Computed properties of V3WGa2C2 (P3m1)

This crystal was modelled from V3WAl2C2 (P3m1; itself a constructed crystal) by replacing Al by Ga.

Our DFT code relaxed the cell in r2SCAN, with our DFT code's soft PAW datasets, plane waves to 500 eV, Gaussian smearing of 0.1 eV. A copy was also relaxed with PBEsol (our DFT code).

Computing times, on virtual CPUs of a shared AMD EPYC server
Method | k-points | One run
r2SCAN (our DFT code) | 15×15×3 | 59 s on 1 CPU
PBEsol (our DFT code) | 15×15×3 | 44 s on 1 CPU
MS-PBEl (VASP) | 15×15×3 | not given
r2SCAN+SOC (our DFT code) | 15×15×3 | 1.7 min on 2 CPUs
HSE06 (our DFT code) | 12×12×3 | 55 s on 6 CPUs
One run is the wall time to compute the 8-atom cell from scratch, at fixed geometry with those k-points, plus any analysis of its bands, orbitals and charges, which differs between methods.

The formation energy's elemental references include diamond-cubic C. The resistivity is only the part that phonons cause in a perfect, ordered crystal, by the Boltzmann equation with harmonic phonons and no thermal expansion. In tests, half of 74 compounds measured 1.1 to 2 times r2SCAN's value, or 1.2 to 2.1 times PBEsol's, in part from their defects. A quarter measured more, carbides often several times as much, and a few about a third less than was computed. Spin-orbit coupling is left out, and can matter with W: in tests with Ta, W, Re, Ir and Pt, leaving it out put the resistivity 4 to 36% low. The mean over directions is the inverse of the mean conductivity, and is near a polycrystal's value.

Trigonal, P3m1 (No. 156), with a = 2.952 Å, c = 12.866 Å
C 1c (2/3, 1/3, 0.4088), 1c (2/3, 1/3, 0.9191)
Ga 1a (0, 0, 0.6534), 1b (1/3, 2/3, 0.1631)
V 1a (0, 0, 0.0018), 1a (0, 0, 0.3246), 1b (1/3, 2/3, 0.4932)
W 1b (1/3, 2/3, 0.8221)

At 0 K, r2SCAN finds no imaginary vibration in a supercell of 400 atoms.

Property | r2SCAN | PBEsol
Formation energy (eV/atom) | −0.465 | −0.467
Volume per atom (Å³) | 12.14 | 11.96
Resistivity from phonons at 300 K (mean over directions), in μΩ cm | 22.1 | 19.3
Bulk modulus (GPa) | n/a | 201

It has no band gap in r2SCAN, and the states at the Fermi level are mainly V d. It has none in HSE06 either.